Relaxed structures from a DFT study of these cases:
- an O vacancy with added 2 F near the interface of amorphous Al2O3 on amorphous In3GaZn2O8
- an O vacancy near the interface of amorphous Al2O3 on amorphous In3GaZn2O8

They can include metastable forms and reference structures, such as a clean host or a free molecule. Learned potentials proposed many of the starting structures, and made any amorphous part.

A periodic cell (Al52F2Ga10In30O157Zn20), relaxed in HSE06:
271
Lattice="11 0 0 0 11 0 0 0 26.1985" pbc="T T T"
O 7.525 9.51 0.242
O 0.309 10.124 0.193
In 8.242 3.538 0.386
In 2.557 3.825 0.58
O 5.541 7.216 0.594
Zn 6.867 0.249 0.811
Zn 3.564 0.421 0.751
O 9.219 5.223 0.944
Ga 5.714 5.324 1.006
O 5.976 3.227 1.135
In 3.48 7.533 1.066
O 1.33 7.794 1.106
In 9.379 9.194 1.055
In 0.056 6.127 1.241
O 3.849 5.271 1.403
Zn 0.036 2.477 1.563
O 3.248 9.744 1.713
O 9.175 2.318 1.76
O 3.272 2.102 1.899
Zn 1.316 9.756 1.95
O 1.028 4.069 2.12
O 9.392 7.57 2.36
O 5.83 0.186 2.456
O 0.827 0.87 2.562
Zn 8.456 5.763 2.645
O 8.848 10.575 2.602
O 6.518 5.682 2.701
In 5.327 2.186 2.776
O 3.934 7.348 3.119
Zn 4.062 5.206 3.408
Ga 10.332 0.158 3.502
Ga 2.317 1.607 3.459
O 0.564 6.616 3.475
In 4.258 9.55 3.531
Zn 8.877 2.686 3.619
O 0.227 9.495 3.641
O 9.432 4.517 3.92
O 7.132 2.013 3.988
Ga 10.162 7.797 4.04
In 0.663 4.607 4.099
O 4.643 3.533 4.205
Zn 2.309 7.195 4.227
O 6.112 9.007 4.179
In 7.266 10.761 4.219
O 3.479 0.411 4.256
In 6.337 6.958 4.422
O 1.698 2.769 4.741
O 10.017 1.421 4.782
O 2.614 5.359 4.817
O 8.446 7.083 4.919
O 2.849 8.797 5.193
Zn 1.074 9.466 5.46
O 6.821 4.877 5.62
O 8.791 10.003 5.583
In 6.185 2.793 5.662
O 10.767 7.958 5.827
In 8.88 5.114 5.884
Zn 4.237 0.419 6.038
O 6.287 0.523 5.998
O 4.958 6.842 5.966
O 0.033 4.738 6.12
In 3.124 3.917 6.179
Zn 0.503 2.683 6.282
O 4.362 2.288 6.582
In 9.708 0.443 6.736
In 8.814 8.247 6.831
Zn 0.327 6.436 7.035
In 3.816 8.158 7.014
O 0.627 10.528 6.979
F 7.792 3.083 7.052
Zn 5.756 5.545 7.141
O 10.177 2.258 7.547
O 4.299 10.157 7.51
O 9.336 6.273 7.602
O 1.926 2.973 7.689
O 1.696 7.623 7.798
O 7.08 8.687 7.809
O 4.252 4.559 8.009
In 6.427 10.683 7.987
Ga 0.797 9.264 8.292
O 8.441 0.312 8.453
In 3.908 2.428 8.644
O 6.603 5.858 8.795
O 5.995 1.587 8.922
O 10.065 8.917 8.858
In 8.013 2.373 9.02
O 4.256 7.848 9.063
In 0.307 2.906 9.203
Zn 8.512 5.449 9.255
In 6.506 7.81 9.645
O 3.234 0.845 9.75
In 3.921 9.902 9.725
O 9.398 3.772 9.774
Zn 2.279 7.336 9.777
O 1.788 9.455 9.811
In 4.902 5.128 10.042
O 10.936 1.035 10.102
O 6.021 9.85 10.151
F 6.822 3.729 10.325
In 9.297 10.867 10.343
Ga 10.098 7.864 10.425
O 1.65 3.736 10.468
O 8.476 7.029 10.481
Zn 1.59 0.292 10.624
O 4.358 3.181 10.622
O 0.523 6.789 10.641
Zn 5.921 1.918 10.935
O 8.08 1.445 11.017
O 3.205 6.196 11.044
O 5.949 6.435 11.313
Ga 2.834 2.838 11.611
O 9.873 9.336 11.606
In 1.338 5.307 11.926
O 3.652 9.423 11.905
In 9.076 2.911 12.097
O 2.061 1.293 12.244
Zn 5.588 10.252 12.224
Zn 7.761 6.385 12.257
In 4.437 7.403 12.326
O 5.45 1.098 12.588
O 10.764 3.915 12.557
O 7.952 4.54 12.834
O 2.817 4.104 12.912
O 6.117 8.567 12.861
O 10.05 1.311 13.354
Ga 9.911 8.862 13.402
Ga 0.866 1.405 13.618
O 8.609 7.558 13.618
In 2.499 9.402 13.645
O 0.628 8.35 13.812
O 3.356 7.485 14.024
O 0.822 5.652 14.053
Ga 5.99 1.637 14.258
O 5.573 3.556 14.27
Al 10.971 4.16 14.276
Al 7.271 4.063 14.359
O 7.752 2.329 14.463
Zn 3.813 4.257 14.458
O 1.423 10.924 14.549
In 7.086 8.674 14.636
O 0.981 2.817 14.793
O 6.478 10.684 14.778
O 9.42 9.896 14.877
Al 0.743 7.059 15.019
In 9.197 1.034 15.287
O 9.604 4.379 15.39
O 7.254 5.507 15.463
O 3.101 9.347 15.737
O 4.06 5.73 15.898
O 10.188 7.225 15.918
Al 3.646 7.598 15.852
Al 8.942 5.936 16.021
O 5.635 7.653 15.956
O 5.308 1.532 16.072
O 3.047 3.492 16.312
O 1.937 6.853 16.259
Al 1.861 10.493 16.256
Al 9.761 8.934 16.361
Al 6.239 0.084 16.469
Al 5.743 5.841 16.457
Al 1.262 2.607 16.575
O 8.061 8.462 16.645
Al 2.418 5.169 16.722
O 10.435 2.031 16.763
O 7.94 0.367 16.909
O 2.096 1.099 16.888
O 0.313 9.7 16.925
Al 4.57 2.843 17.005
O 0.723 4.319 17.053
Al 9.8 3.648 17.262
O 5.705 4.185 17.311
O 5.521 9.811 17.43
Al 6.533 8.245 17.517
O 8.896 5.229 17.664
O 8.053 2.923 17.783
O 3.867 7.729 17.876
O 6.604 6.416 17.999
Al 7.266 4.47 18.136
O 2.605 10.24 18.24
Al 4.089 9.382 18.343
Al 7.949 1.299 18.392
O 4.181 2.034 18.501
O 2.578 5.301 18.472
Al 2.544 1.114 18.721
Al 0.843 9.632 18.66
O 1.451 2.579 18.765
Al 2.695 6.966 18.948
Al 1.098 4.387 19.047
O 10.228 3.534 19.124
O 6.465 0.658 19.155
O 1.324 8.021 19.17
O 6.815 8.554 19.272
O 10.146 9.127 19.253
O 9.329 0.945 19.421
O 0.064 5.793 19.45
O 0.786 0.231 19.521
Al 10.888 1.891 19.476
Al 7.208 6.828 19.715
O 7.469 4.764 19.892
Al 9.436 5.074 19.868
Al 10.653 7.47 19.899
Al 5.05 1.57 19.987
O 8.921 6.84 20.02
O 4.525 9.39 20.139
Al 9.469 10.386 20.25
Al 6.366 10.025 20.28
O 3.318 0.894 20.436
O 3.424 6.821 20.549
O 1.838 4.337 20.879
O 5.922 6.433 20.893
O 5.876 2.87 20.98
O 7.959 10.247 21.058
O 0.443 1.933 21.228
Al 6.119 4.675 21.312
Al 4.817 7.808 21.286
Al 0.947 0.225 21.407
O 5.557 0.398 21.382
O 2.046 9.848 21.543
Al 3.768 10.485 21.486
O 9.794 4.688 21.588
Al 2.923 5.529 21.623
O 0.115 7.479 21.617
O 10.405 10.444 21.714
O 6.148 8.836 21.977
Al 1.356 3.126 22.05
O 4.341 4.62 22.215
Al 6.482 1.717 22.29
Al 1.667 8.184 22.369
Al 0.075 5.79 22.475
O 3.604 8.327 22.563
Al 7.536 9.623 22.646
O 8.139 2.319 22.665
O 7.155 4.878 22.828
O 1.856 6.339 22.771
Al 8.787 4.107 22.922
O 2.731 2.45 23.001
O 0.59 4.07 23.275
O 3.95 10.949 23.291
O 0.975 0.452 23.42
Al 10.435 10.054 23.406
Al 4.12 3.424 23.493
O 8.958 8.952 23.47
O 7.013 0.131 23.56
O 5.555 2.397 23.685
O 9.822 5.93 23.759
O 0.71 8.846 23.847
Al 2.61 0.89 23.852
O 4.992 6.501 24.085
Al 8.496 1.535 24.239
Al 6.528 5.799 24.219
Al 4.122 7.965 24.187
Al 5.387 10.856 24.328
Al 9.235 7.421 24.395
O 9.795 0.366 24.546
O 9.293 3.399 24.569
O 7.538 7.15 24.826
O 5.362 9.152 24.8
Al 0.021 3.901 24.902
Al 0.488 0.662 25.322
O 3.991 3.432 25.279
O 2.797 8.111 25.323
O 2.302 0.672 25.531
O 7.434 1.822 25.648
Al 5.663 2.62 25.581
O 6.558 4.649 25.571
Al 0.998 8.48 25.596
O 5.16 0.798 25.826
O 0.402 2.383 25.815
O 10.237 7.809 25.8
Al 6.518 8.245 25.79
O 1 5.008 25.868

A periodic cell (Al52Ga10In30O158Zn20), relaxed in r2SCAN:
270
Lattice="11 0 0 0 11 0 0 0 26.1985" pbc="T T T"
O 7.523 9.489 0.199
O 0.294 10.091 0.166
In 8.197 3.525 0.37
O 5.518 7.149 0.603
Zn 3.602 0.296 0.729
In 2.544 3.674 0.679
Zn 6.919 0.258 0.778
O 9.146 5.188 1.018
Ga 5.683 5.25 1.035
In 9.38 9.194 1.034
O 5.949 3.181 1.142
In 3.442 7.448 1.086
O 1.3 7.805 1.127
In 10.912 6.24 1.262
O 3.806 5.202 1.41
Zn 10.995 2.272 1.595
O 9.132 2.238 1.672
O 3.264 9.645 1.692
O 3.332 1.95 1.836
Zn 1.327 9.766 1.952
O 9.372 7.533 2.324
O 5.853 0.099 2.391
O 1.268 3.452 2.474
O 8.818 10.553 2.545
O 0.834 0.683 2.592
O 6.478 5.617 2.732
Zn 8.41 5.704 2.741
In 5.278 2.09 2.789
O 3.886 7.25 3.148
Ga 2.242 1.702 3.401
Zn 4.04 5.171 3.429
Zn 8.809 2.689 3.497
O 0.496 6.425 3.472
Ga 10.276 0.029 3.562
O 0.178 9.365 3.597
In 4.201 9.492 3.554
O 7.099 1.968 3.949
O 9.389 4.46 3.993
Ga 10.149 7.689 4.037
In 7.209 10.696 4.107
O 3.546 0.461 4.195
O 4.631 3.506 4.197
Zn 2.233 7.088 4.224
O 6.066 8.947 4.219
In 0.585 4.379 4.278
In 6.321 6.892 4.483
O 10.01 1.505 4.591
O 2.55 5.26 4.816
O 8.472 7.09 4.897
O 1.713 2.527 4.992
O 2.807 8.738 5.139
Zn 1.052 9.481 5.373
O 8.864 10.142 5.452
In 6.241 2.886 5.633
O 6.795 4.997 5.661
O 10.777 8.015 5.829
Zn 4.299 0.479 5.976
O 6.37 0.484 6.007
In 8.897 4.956 6.04
O 4.9 6.852 6.026
In 3.048 3.841 6.201
O 0.043 4.808 6.27
In 9.102 1 6.419
Zn 1.05 1.587 6.59
O 4.458 2.325 6.609
In 8.816 8.358 6.728
O 8.048 2.938 6.761
O 0.941 10.645 6.86
Zn 0.319 6.521 7.044
In 3.765 8.216 7.004
Zn 5.705 5.563 7.189
O 4.265 10.235 7.52
O 10.444 2.055 7.566
O 9.303 6.403 7.617
O 2.058 2.779 7.804
O 1.675 7.746 7.827
O 7.079 8.684 7.776
O 4.128 4.644 8.017
In 6.395 10.689 8.001
Ga 0.823 9.443 8.221
O 8.381 0.39 8.367
In 4.003 2.496 8.684
In 8.023 2.488 8.831
O 10.092 9.116 8.841
O 6.035 1.743 8.933
O 6.579 5.695 8.88
In 0.344 3.027 9.148
O 4.279 7.856 9.071
Zn 8.553 5.574 9.218
In 6.498 7.817 9.614
O 9.333 3.861 9.722
Zn 2.16 7.489 9.787
O 1.771 9.616 9.799
In 3.917 9.948 9.753
O 3.369 0.952 9.918
In 4.652 5.329 9.989
O 6.033 9.918 10.121
In 9.344 10.969 10.188
O 10.917 1.266 10.318
O 1.76 3.816 10.424
Ga 10.062 7.992 10.373
O 8.438 7.137 10.45
Zn 1.61 0.46 10.62
O 0.439 6.853 10.601
O 4.565 3.32 10.667
O 8.016 1.585 10.893
Zn 5.953 1.821 10.913
O 3.096 6.373 11.059
O 5.902 6.452 11.296
Ga 2.962 2.901 11.593
O 9.836 9.449 11.565
In 1.33 5.37 11.898
O 3.679 9.463 11.911
In 9.132 2.905 12.033
Zn 7.745 6.426 12.217
O 2.141 1.385 12.274
Zn 5.596 10.281 12.27
In 4.452 7.447 12.367
O 10.772 3.983 12.5
O 5.408 1.125 12.582
O 7.884 4.533 12.682
O 6.176 8.59 12.817
O 2.879 4.211 12.858
O 10.057 1.354 13.321
Ga 9.905 8.912 13.342
Ga 0.879 1.46 13.583
O 8.641 7.557 13.572
In 2.485 9.468 13.628
O 0.622 8.396 13.767
O 0.839 5.694 14.03
O 3.328 7.531 14.029
Ga 5.969 1.686 14.243
O 5.554 3.596 14.243
Al 10.97 4.209 14.23
Al 7.26 4.104 14.264
O 7.741 2.365 14.403
Zn 3.802 4.324 14.448
O 1.384 10.975 14.544
In 7.123 8.702 14.617
O 0.994 2.878 14.747
O 6.448 10.708 14.74
O 9.389 9.913 14.84
Al 0.743 7.109 14.987
In 9.185 1.067 15.252
O 9.584 4.414 15.307
O 7.239 5.56 15.368
O 3.09 9.399 15.724
O 4.048 5.773 15.887
O 10.185 7.261 15.882
Al 3.636 7.644 15.855
O 5.628 7.693 15.93
O 5.292 1.562 16.05
Al 8.934 5.967 15.953
O 1.92 6.899 16.25
O 3.035 3.532 16.29
Al 9.757 8.965 16.341
Al 1.846 10.539 16.251
Al 6.218 0.106 16.439
Al 5.748 5.872 16.412
Al 1.254 2.647 16.528
O 8.057 8.491 16.631
O 10.432 2.068 16.713
Al 2.396 5.209 16.708
O 7.927 0.385 16.874
O 2.089 1.148 16.877
O 0.298 9.742 16.914
Al 4.561 2.881 16.982
O 0.702 4.346 17.032
Al 9.79 3.677 17.24
O 5.713 4.215 17.263
O 5.504 9.837 17.414
Al 6.524 8.272 17.5
O 8.874 5.252 17.59
O 8.046 2.937 17.752
O 3.853 7.759 17.865
O 6.598 6.441 17.97
Al 7.266 4.49 18.11
O 2.59 10.276 18.225
Al 4.075 9.414 18.339
Al 7.939 1.313 18.366
O 4.178 2.08 18.483
O 2.563 5.322 18.463
Al 2.536 1.157 18.715
Al 0.83 9.659 18.657
O 1.437 2.61 18.784
Al 2.686 6.989 18.947
O 6.456 0.672 19.127
O 10.202 3.553 19.109
Al 1.086 4.409 19.053
O 1.315 8.045 19.161
O 10.13 9.14 19.239
O 6.816 8.577 19.254
O 9.315 0.962 19.406
O 0.041 5.81 19.43
O 0.771 0.255 19.529
Al 10.873 1.917 19.495
Al 7.201 6.847 19.699
O 7.479 4.778 19.869
Al 9.43 5.077 19.901
Al 10.644 7.485 19.897
Al 5.052 1.597 19.968
O 8.911 6.85 20.043
O 4.515 9.402 20.13
Al 9.456 10.401 20.239
Al 6.359 10.044 20.265
O 3.321 0.92 20.413
O 3.4 6.83 20.552
O 1.788 4.363 20.908
O 5.906 6.439 20.867
O 5.889 2.885 20.958
O 7.949 10.252 21.051
O 0.411 1.953 21.249
Al 6.114 4.683 21.303
Al 4.801 7.812 21.289
Al 0.931 0.24 21.429
O 5.557 0.414 21.361
O 2.045 9.861 21.527
Al 3.764 10.513 21.467
O 9.83 4.659 21.603
Al 2.911 5.536 21.635
O 0.124 7.475 21.615
O 10.393 10.436 21.707
O 6.134 8.832 21.971
Al 1.326 3.139 22.091
O 4.33 4.612 22.194
Al 6.474 1.731 22.285
Al 1.673 8.194 22.369
Al 0.085 5.789 22.502
O 3.592 8.316 22.573
Al 7.527 9.609 22.636
O 8.139 2.318 22.67
O 7.16 4.882 22.814
O 1.856 6.343 22.804
Al 8.799 4.117 22.949
O 2.728 2.441 22.984
O 3.96 10.94 23.268
O 0.984 0.461 23.401
O 0.621 4.081 23.37
Al 10.409 10.021 23.394
Al 4.1 3.433 23.499
O 8.942 8.918 23.455
O 7.005 0.109 23.554
O 5.547 2.42 23.67
O 9.783 5.911 23.746
O 0.71 8.85 23.843
Al 2.627 0.883 23.851
O 4.958 6.446 24.061
Al 8.487 1.502 24.232
Al 6.502 5.765 24.221
Al 4.096 7.912 24.194
Al 5.383 10.798 24.325
Al 9.192 7.395 24.393
O 9.79 0.333 24.529
O 9.303 3.378 24.591
O 7.506 7.114 24.839
O 5.332 9.099 24.81
Al 0.026 3.837 24.99
Al 0.501 0.605 25.301
O 3.946 3.39 25.284
O 2.766 8.037 25.323
O 2.316 0.584 25.519
O 7.414 1.791 25.628
Al 5.629 2.59 25.576
O 6.517 4.597 25.553
Al 0.996 8.466 25.595
O 5.154 0.764 25.794
O 0.426 2.304 25.844
O 10.231 7.762 25.782
Al 6.492 8.208 25.821
O 0.904 4.884 26.131
